Relaxed structures from a DFT study of Si on Hf's site in free-standing monolayer 1T-HfS2

They can include metastable forms and reference structures, such as a clean host or a free molecule. Learned potentials proposed many of the starting structures, and made any amorphous part.

A slab (Hf35S72Si, charge +2), relaxed in rev-vdW-DF2:
108
Lattice="21.7761 0 0 -10.888 18.8586 0 0 0 19" pbc="T T F"
S 20.016 1.12 7.598
S 16.365 1.053 7.725
S 1.802 13.612 7.724
S 3.625 16.776 7.715
S 1.92 1.007 7.836
S 9.057 1.062 7.848
S 12.712 1.07 7.785
S 0.046 4.2 7.792
S 3.671 4.172 7.847
S 14.52 4.211 7.821
S 18.125 4.219 7.755
S -1.835 7.348 7.775
S 1.855 7.32 7.784
S 5.467 7.307 7.844
S 16.308 7.364 7.84
S 3.654 10.442 7.771
S -3.674 10.504 7.835
S -0.014 10.47 7.753
S -1.866 13.632 7.801
S 5.482 13.571 7.771
S 7.355 16.677 7.829
S -0.036 16.78 7.767
S 7.249 4.183 7.893
S 10.883 4.212 7.859
S 9.083 7.347 7.906
S 12.696 7.372 7.902
S 7.293 10.436 7.854
S -3.722 16.756 7.907
S 5.343 0.983 8.034
S 10.902 10.537 7.992
S 14.48 10.542 7.952
S 9.123 13.604 7.961
S -5.518 13.684 7.973
S 12.683 13.852 8.25
S -7.466 16.766 8.291
Si 0.018 0.709 8.691
Hf 5.352 15.682 9.13
S 10.697 17.392 9.11
Hf 7.178 18.849 9.132
Hf 10.872 0.005 9.25
Hf 14.479 0.008 9.201
Hf 16.318 3.169 9.245
Hf -1.869 3.275 9.179
Hf -3.655 6.347 9.244
Hf 0.008 6.332 9.179
Hf 1.801 9.441 9.203
Hf -1.819 9.452 9.226
Hf 3.594 12.549 9.171
Hf -0.022 12.576 9.185
Hf 1.781 15.705 9.165
Hf 7.257 0.018 9.322
Hf 9.089 3.147 9.32
Hf 1.896 3.246 9.29
Hf 12.704 3.152 9.27
Hf 3.663 6.309 9.298
Hf 7.274 6.274 9.346
Hf 10.893 6.283 9.34
Hf 14.508 6.301 9.308
Hf 5.434 9.394 9.284
Hf -5.456 9.46 9.328
Hf 7.213 12.448 9.295
Hf -3.638 12.574 9.304
Hf -1.81 15.725 9.257
Hf 5.477 3.123 9.367
Hf 9.094 9.41 9.391
Hf 12.7 9.431 9.406
Hf 14.5 12.588 9.446
Hf 10.917 12.576 9.523
Hf 8.828 15.487 9.487
Hf -5.4 15.714 9.475
Hf -7.236 18.798 9.789
Hf -8.926 15.769 10.089
S -0.032 1.867 10.488
S 18.206 2.038 10.604
S 1.806 11.534 10.641
S 3.61 14.667 10.618
S 1.86 17.786 10.647
S 5.503 17.803 10.613
S 9.25 17.767 10.633
S 10.923 2.075 10.725
S 14.557 2.065 10.677
S -1.796 5.234 10.668
S 16.369 5.213 10.709
S 1.778 5.269 10.716
S -3.596 8.377 10.718
S 0.001 8.39 10.662
S 3.596 8.398 10.714
S -1.78 11.525 10.691
S 5.377 11.52 10.709
S 0.03 14.659 10.656
S -1.752 17.798 10.725
S 7.292 2.102 10.796
S 9.084 5.227 10.786
S 12.728 5.212 10.755
S 5.431 5.262 10.778
S 7.222 8.38 10.778
S 10.886 8.358 10.83
S 14.55 8.358 10.792
S -5.39 11.506 10.811
S 8.99 11.505 10.837
S 7.06 14.611 10.813
S -3.548 14.65 10.798
S 3.586 2.236 10.862
S 12.715 11.492 10.916
S -5.266 17.803 10.945
S 10.732 14.662 10.994
S -7.068 14.563 11.114
S -8.725 17.805 11.402

A slab (Hf35S72Si, charge +1, net moment 1 μB), relaxed in r2SCAN+rVV10:
108
Lattice="21.7999 0 0 -10.8999 18.8793 0 0 0 19" pbc="T T F"
S 1.832 0.992 7.87
S 19.967 0.993 7.869
S 9.081 1.057 7.872
S 12.719 1.058 7.872
S 0 4.159 7.936
S 3.617 4.161 7.911
S 7.254 4.208 7.901
S 10.9 4.224 7.887
S 14.547 4.208 7.903
S 18.182 4.163 7.912
S -1.825 7.318 7.919
S 1.825 7.318 7.918
S 5.439 7.343 7.926
S 16.362 7.343 7.929
S 9.082 7.388 7.935
S 12.719 7.388 7.936
S -3.643 10.484 7.928
S 0 10.466 7.903
S 3.643 10.483 7.926
S -1.828 13.618 7.902
S 1.828 13.618 7.901
S -3.663 16.759 7.921
S 0 16.77 7.872
S 3.663 16.76 7.92
S 5.399 1.012 7.966
S 16.401 1.014 7.967
S 7.278 10.532 7.977
S 14.524 10.532 7.979
S 10.901 10.581 8.019
S -5.477 13.651 7.981
S 5.478 13.651 7.98
S 9.107 13.788 8.145
S 12.693 13.789 8.146
S -7.324 16.769 8.114
S 7.324 16.77 8.113
S 10.9 17.091 8.405
Si -0.001 0.355 8.796
Hf 7.275 0.003 9.311
Hf 10.9 -0.001 9.302
Hf 14.525 0.003 9.311
Hf 5.466 3.12 9.347
Hf 16.335 3.121 9.349
Hf 9.089 3.155 9.314
Hf 12.711 3.155 9.315
Hf 0.001 6.279 9.33
Hf 10.9 6.313 9.344
Hf -1.815 9.43 9.348
Hf 1.816 9.43 9.346
Hf 0 12.579 9.327
Hf -1.809 15.73 9.324
Hf 1.81 15.73 9.323
Hf 1.855 3.152 9.356
Hf 19.944 3.153 9.356
Hf 3.654 6.295 9.368
Hf 7.272 6.297 9.352
Hf 14.528 6.297 9.354
Hf 18.146 6.296 9.369
Hf 5.462 9.454 9.379
Hf 9.091 9.469 9.409
Hf 12.709 9.469 9.41
Hf 16.338 9.454 9.382
Hf -3.633 12.577 9.37
Hf 3.634 12.577 9.368
Hf 7.29 12.619 9.445
Hf 14.511 12.62 9.447
Hf -5.425 15.722 9.439
Hf 5.425 15.723 9.438
Hf 10.9 12.663 9.516
Hf -7.248 18.813 9.585
Hf 7.248 18.814 9.583
Hf -9.028 15.844 9.782
Hf 9.028 15.844 9.781
S -0.001 1.665 10.542
S 10.9 2.096 10.744
S 1.794 17.83 10.75
S 7.29 2.098 10.767
S 14.511 2.098 10.768
S 3.633 2.153 10.83
S 18.167 2.153 10.83
S -1.797 5.197 10.794
S 1.798 5.197 10.793
S 5.457 5.237 10.786
S 9.088 5.238 10.772
S 12.712 5.238 10.773
S 16.344 5.237 10.788
S -3.62 8.371 10.8
S 0.001 8.366 10.779
S 3.621 8.371 10.797
S 7.259 8.382 10.811
S 10.9 8.383 10.824
S 14.541 8.382 10.813
S -5.419 11.523 10.833
S -1.8 11.521 10.784
S 1.801 11.52 10.783
S 5.42 11.522 10.831
S -3.574 14.668 10.815
S 0.001 14.674 10.763
S 3.575 14.668 10.814
S -1.793 17.83 10.75
S 9.064 11.531 10.894
S 12.735 11.532 10.895
S -5.328 17.829 10.869
S 5.329 17.829 10.868
S -7.147 14.646 10.975
S 7.147 14.646 10.974
S 10.899 14.696 11.061
S -8.828 17.839 11.131
S 8.828 17.839 11.129

A slab (Hf35S72Si, charge +1, net moment 1 μB), relaxed in rev-vdW-DF2:
108
Lattice="21.7761 0 0 -10.888 18.8586 0 0 0 19" pbc="T T F"
S 5.418 1.032 8.04
S 9.064 1.032 8.047
S 12.709 1.031 8.044
S 16.359 1.032 8.034
S 3.608 4.169 8.038
S 7.253 4.184 8.034
S 10.887 4.183 8.03
S 14.522 4.184 8.029
S 18.171 4.17 8.033
S 5.431 7.329 8.045
S 9.069 7.333 8.031
S 12.705 7.334 8.029
S 16.347 7.331 8.042
S 7.253 10.486 8.045
S 10.888 10.48 8.033
S 14.524 10.488 8.045
S 9.079 13.645 8.038
S 12.7 13.646 8.039
S 1.669 0.958 8.135
S 20.111 0.958 8.132
S 0.003 4.192 8.05
S -1.806 7.329 8.062
S 1.811 7.328 8.064
S -3.622 10.479 8.066
S 0.001 10.474 8.072
S 3.624 10.476 8.066
S -5.442 13.624 8.067
S -1.814 13.617 8.074
S 1.815 13.616 8.073
S 5.444 13.622 8.065
S -7.252 16.756 8.056
S -3.635 16.755 8.068
S -0.001 16.751 8.067
S 3.635 16.753 8.064
S 7.256 16.755 8.051
S 10.89 16.929 8.135
Hf -1.803 3.12 9.492
Hf 1.805 3.121 9.497
Hf 5.432 3.131 9.483
Hf 9.07 3.138 9.481
Hf 12.708 3.138 9.477
Hf 16.347 3.131 9.476
Hf -3.623 6.274 9.495
Hf 0 6.267 9.514
Hf 3.625 6.274 9.499
Hf 7.257 6.279 9.481
Hf 10.889 6.282 9.475
Hf 14.521 6.279 9.476
Hf -5.443 9.425 9.499
Hf -1.812 9.421 9.519
Hf 1.814 9.421 9.519
Hf 5.445 9.425 9.501
Hf 9.076 9.429 9.48
Hf 12.702 9.429 9.48
Hf -7.262 12.577 9.501
Hf -3.631 12.572 9.522
Hf 0.001 12.569 9.526
Hf 3.633 12.572 9.52
Hf 7.264 12.577 9.5
Hf 10.889 12.584 9.483
Hf -9.083 15.73 9.5
Hf -5.456 15.719 9.52
Hf -1.818 15.712 9.523
Hf 1.82 15.713 9.521
Hf 5.458 15.72 9.515
Hf 9.085 15.73 9.498
Si -10.886 18.854 9.498
Hf -7.279 18.855 9.5
Hf -3.638 18.855 9.503
Hf 0.001 18.855 9.501
Hf 3.64 18.855 9.497
Hf 7.282 18.855 9.492
S 0 1.922 10.859
S 3.634 2.094 10.945
S 7.253 2.097 10.936
S 10.889 2.1 10.934
S 14.525 2.097 10.93
S 18.144 2.094 10.938
S 5.446 5.228 10.935
S 9.074 5.235 10.928
S 12.704 5.235 10.926
S 16.332 5.227 10.929
S 7.266 8.374 10.935
S 10.889 8.378 10.928
S 14.512 8.374 10.933
S 9.081 11.523 10.935
S 12.697 11.523 10.935
S 10.889 14.659 10.944
S -9.221 17.893 10.863
S 9.222 17.893 10.859
S -1.81 5.204 10.955
S 1.811 5.204 10.959
S -3.634 8.364 10.952
S 0.001 8.369 10.965
S 3.636 8.364 10.954
S -5.458 11.522 10.955
S -1.817 11.518 10.97
S 1.82 11.518 10.97
S 5.46 11.522 10.955
S -7.283 14.682 10.962
S -3.635 14.667 10.97
S 0.001 14.668 10.971
S 3.638 14.667 10.966
S 7.284 14.683 10.959
S -5.472 17.819 10.963
S -1.822 17.819 10.957
S 1.825 17.819 10.954
S 5.474 17.819 10.956

A slab (Hf35S72Si), relaxed in rev-vdW-DF2:
108
Lattice="21.7761 0 0 -10.888 18.8586 0 0 0 19" pbc="T T F"
S 5.416 1.035 8.042
S 9.064 1.033 8.046
S 12.711 1.033 8.045
S 16.359 1.036 8.04
S 3.604 4.173 8.042
S 7.251 4.186 8.03
S 10.888 4.185 8.024
S 14.524 4.187 8.029
S 18.172 4.173 8.041
S 5.427 7.334 8.044
S 9.069 7.337 8.023
S 12.708 7.337 8.023
S 16.349 7.334 8.045
S 7.25 10.492 8.043
S 10.888 10.485 8.029
S 14.526 10.492 8.045
S 9.077 13.652 8.04
S 12.7 13.651 8.041
S 1.668 0.963 8.144
S 20.109 0.963 8.144
S 0 4.2 8.062
S -1.807 7.334 8.072
S 1.807 7.333 8.072
S -3.62 10.482 8.073
S -0.001 10.478 8.081
S 3.62 10.482 8.071
S -5.441 13.627 8.072
S -1.814 13.62 8.081
S 1.813 13.62 8.08
S 5.44 13.627 8.07
S -7.251 16.76 8.061
S -3.633 16.758 8.072
S 0 16.753 8.073
S 3.633 16.758 8.071
S 7.252 16.759 8.06
S 10.888 16.933 8.144
Si 0.001 -0.002 9.505
Hf 3.607 0 9.505
Hf 7.249 0 9.503
Hf 10.888 0 9.502
Hf 14.527 0 9.503
Hf 18.168 0.001 9.501
Hf -1.804 3.123 9.505
Hf 1.803 3.125 9.505
Hf 5.429 3.135 9.484
Hf 9.068 3.143 9.474
Hf 12.707 3.143 9.474
Hf 16.345 3.137 9.482
Hf -3.624 6.278 9.502
Hf 0 6.27 9.524
Hf 3.625 6.278 9.502
Hf 7.256 6.282 9.473
Hf 10.888 6.286 9.465
Hf 14.52 6.283 9.474
Hf -5.444 9.429 9.501
Hf -1.813 9.426 9.528
Hf 1.812 9.425 9.527
Hf 5.444 9.43 9.5
Hf 9.076 9.433 9.473
Hf 12.701 9.434 9.473
Hf -7.263 12.581 9.503
Hf -3.632 12.577 9.528
Hf 0 12.572 9.534
Hf 3.632 12.576 9.526
Hf 7.264 12.58 9.499
Hf 10.888 12.589 9.482
Hf -9.085 15.733 9.504
Hf -5.459 15.724 9.521
Hf -1.82 15.716 9.529
Hf 1.818 15.716 9.527
Hf 5.456 15.724 9.521
Hf 9.081 15.735 9.507
S 0 1.925 10.865
S 3.638 2.1 10.947
S 7.256 2.102 10.933
S 10.888 2.106 10.93
S 14.521 2.102 10.932
S 18.138 2.1 10.946
S 5.448 5.234 10.932
S 9.075 5.24 10.92
S 12.701 5.24 10.92
S 16.328 5.233 10.932
S 7.268 8.377 10.928
S 10.888 8.38 10.919
S 14.508 8.377 10.929
S 9.08 11.524 10.93
S 12.696 11.524 10.932
S 10.888 14.658 10.947
S -9.221 17.896 10.866
S 9.22 17.897 10.865
S -1.812 5.21 10.965
S 1.812 5.21 10.966
S -3.638 8.368 10.958
S 0 8.375 10.974
S 3.638 8.368 10.957
S -5.46 11.524 10.958
S -1.819 11.523 10.977
S 1.819 11.523 10.976
S 5.46 11.525 10.956
S -7.282 14.685 10.965
S -3.636 14.671 10.973
S 0 14.673 10.977
S 3.636 14.671 10.972
S 7.281 14.684 10.964
S -5.471 17.823 10.965
S -1.822 17.825 10.958
S 1.822 17.825 10.958
S 5.471 17.823 10.964

A slab (Hf35S72Si, charge -1, net moment 1 μB), relaxed in rev-vdW-DF2:
108
Lattice="21.7761 0 0 -10.888 18.8586 0 0 0 19" pbc="T T F"
S 5.431 1.037 8.029
S 9.068 1.034 8.041
S 12.707 1.035 8.04
S 16.345 1.038 8.026
S 0 4.209 8.046
S 3.613 4.184 8.027
S 7.257 4.19 8.021
S 10.888 4.188 8.023
S 14.519 4.191 8.021
S 18.163 4.185 8.028
S 5.43 7.337 8.04
S 9.071 7.336 8.023
S 12.707 7.337 8.025
S 16.346 7.338 8.044
S 7.25 10.487 8.04
S 10.889 10.479 8.023
S 14.527 10.488 8.045
S 9.072 13.637 8.027
S 12.706 13.637 8.031
S -7.243 16.753 8.049
S 7.244 16.754 8.044
S 1.696 0.978 8.133
S 20.082 0.979 8.133
S -1.806 7.336 8.071
S 1.804 7.336 8.069
S -3.62 10.483 8.073
S -0.001 10.479 8.082
S 3.619 10.483 8.068
S -5.438 13.627 8.074
S -1.814 13.619 8.083
S 1.812 13.619 8.08
S 5.437 13.628 8.067
S -3.633 16.753 8.072
S -0.001 16.751 8.069
S 3.632 16.754 8.067
S 10.889 16.9 8.132
Hf 3.596 -0.001 9.494
Hf 7.238 0 9.499
Hf 10.888 0 9.498
Hf 14.538 0 9.496
Hf 18.178 0.002 9.49
Hf -1.798 3.114 9.494
Hf 1.796 3.114 9.495
Hf 5.419 3.129 9.461
Hf 9.065 3.139 9.47
Hf 12.709 3.139 9.47
Hf 16.354 3.132 9.461
Hf -3.618 6.268 9.499
Hf 0 6.259 9.532
Hf 3.619 6.268 9.495
Hf 7.251 6.281 9.469
Hf 10.888 6.286 9.467
Hf 14.525 6.283 9.472
Hf -5.444 9.429 9.502
Hf -1.814 9.421 9.53
Hf 1.815 9.421 9.527
Hf 5.444 9.429 9.498
Hf 9.073 9.437 9.471
Hf 12.703 9.438 9.474
Hf -7.269 12.59 9.502
Hf -3.637 12.577 9.532
Hf 0 12.572 9.535
Hf 3.637 12.576 9.526
Hf 7.269 12.591 9.494
Hf 10.886 12.598 9.463
Hf -9.09 15.742 9.496
Hf -5.466 15.729 9.534
Hf -1.822 15.72 9.53
Hf 1.822 15.719 9.526
Hf 5.466 15.729 9.527
Hf 9.088 15.746 9.495
Si -10.886 18.855 9.496
S 0 1.957 10.853
S 3.643 2.104 10.943
S 7.254 2.105 10.926
S 10.888 2.107 10.928
S 14.523 2.104 10.924
S 18.132 2.103 10.942
S 5.449 5.23 10.925
S 9.074 5.239 10.919
S 12.702 5.238 10.919
S 16.327 5.228 10.927
S 7.268 8.376 10.928
S 10.887 8.38 10.92
S 14.508 8.375 10.932
S 9.082 11.525 10.926
S 12.691 11.525 10.929
S 10.887 14.652 10.944
S -9.194 17.881 10.856
S 9.192 17.881 10.852
S -1.816 5.219 10.965
S 1.817 5.22 10.963
S -3.639 8.369 10.959
S 0.001 8.377 10.976
S 3.639 8.369 10.954
S -5.459 11.522 10.96
S -1.818 11.522 10.979
S 1.82 11.522 10.976
S 5.46 11.523 10.953
S -7.277 14.676 10.967
S -3.632 14.67 10.978
S 0.001 14.673 10.977
S 3.633 14.67 10.973
S 7.275 14.676 10.961
S -5.46 17.823 10.965
S -1.82 17.826 10.956
S 1.821 17.825 10.954
S 5.46 17.822 10.961

A slab (Hf35S72Si, charge -2), relaxed in rev-vdW-DF2:
108
Lattice="21.7761 0 0 -10.888 18.8586 0 0 0 19" pbc="T T F"
S 5.445 1.038 8.023
S 9.072 1.032 8.04
S 12.704 1.033 8.04
S 16.331 1.037 8.022
S 0 4.219 8.041
S 3.622 4.196 8.021
S 7.261 4.192 8.014
S 10.888 4.188 8.019
S 14.516 4.192 8.014
S 18.154 4.196 8.021
S 5.431 7.341 8.04
S 9.071 7.336 8.02
S 12.705 7.336 8.02
S 16.345 7.341 8.039
S 7.247 10.486 8.042
S 10.888 10.475 8.017
S 14.529 10.486 8.042
S 9.065 13.624 8.026
S 12.711 13.624 8.026
S -7.235 16.748 8.046
S 7.234 16.748 8.045
S 1.73 0.998 8.135
S 20.046 0.998 8.136
S -1.802 7.339 8.073
S 1.802 7.339 8.074
S -3.618 10.485 8.072
S 0 10.479 8.085
S 3.618 10.485 8.072
S -5.434 13.629 8.077
S -1.813 13.619 8.087
S 1.813 13.619 8.087
S 5.434 13.629 8.077
S -3.632 16.749 8.076
S 0 16.749 8.072
S 3.632 16.749 8.076
S 10.888 16.859 8.138
Hf 5.411 3.125 9.448
Hf 16.363 3.125 9.448
Si 0.001 -0.002 9.497
Hf 3.59 0 9.497
Hf 7.229 0 9.5
Hf 10.888 0 9.5
Hf 14.548 0 9.499
Hf 18.186 0.001 9.497
Hf -1.795 3.108 9.495
Hf 1.794 3.108 9.495
Hf 9.063 3.136 9.466
Hf 12.712 3.135 9.465
Hf 0 6.249 9.546
Hf -3.614 6.26 9.497
Hf 3.614 6.26 9.497
Hf 7.247 6.281 9.466
Hf 10.888 6.286 9.462
Hf 14.529 6.281 9.465
Hf -5.444 9.429 9.5
Hf -1.816 9.417 9.534
Hf 1.816 9.416 9.534
Hf 5.444 9.429 9.501
Hf 9.072 9.441 9.468
Hf 12.704 9.442 9.468
Hf -7.274 12.599 9.502
Hf -3.641 12.577 9.536
Hf 0 12.572 9.541
Hf 3.641 12.577 9.536
Hf 7.274 12.599 9.502
Hf 10.887 12.609 9.453
Hf -9.093 15.749 9.5
Hf -5.475 15.734 9.55
Hf -1.825 15.723 9.536
Hf 1.825 15.723 9.536
Hf 5.475 15.734 9.55
Hf 9.092 15.751 9.5
S 0 1.998 10.855
S 7.255 2.109 10.923
S 10.888 2.109 10.929
S 14.521 2.109 10.923
S 5.453 5.229 10.923
S 9.074 5.239 10.915
S 12.702 5.239 10.915
S 16.323 5.228 10.922
S 7.27 8.374 10.93
S 10.888 8.379 10.917
S 14.506 8.374 10.93
S 9.086 11.521 10.927
S 12.69 11.521 10.927
S -9.158 17.861 10.859
S 9.158 17.861 10.858
S 3.653 2.11 10.951
S 18.123 2.11 10.951
S -1.823 5.234 10.972
S 1.823 5.234 10.972
S -3.641 8.372 10.959
S 0 8.382 10.984
S 3.641 8.372 10.959
S -5.458 11.518 10.961
S -1.818 11.522 10.982
S 1.818 11.522 10.982
S 5.458 11.518 10.961
S 10.888 14.641 10.955
S -7.267 14.664 10.977
S -3.628 14.667 10.986
S 0 14.671 10.983
S 3.628 14.667 10.986
S 7.267 14.663 10.977
S -5.445 17.821 10.975
S -1.817 17.826 10.96
S 1.817 17.826 10.96
S 5.444 17.821 10.975
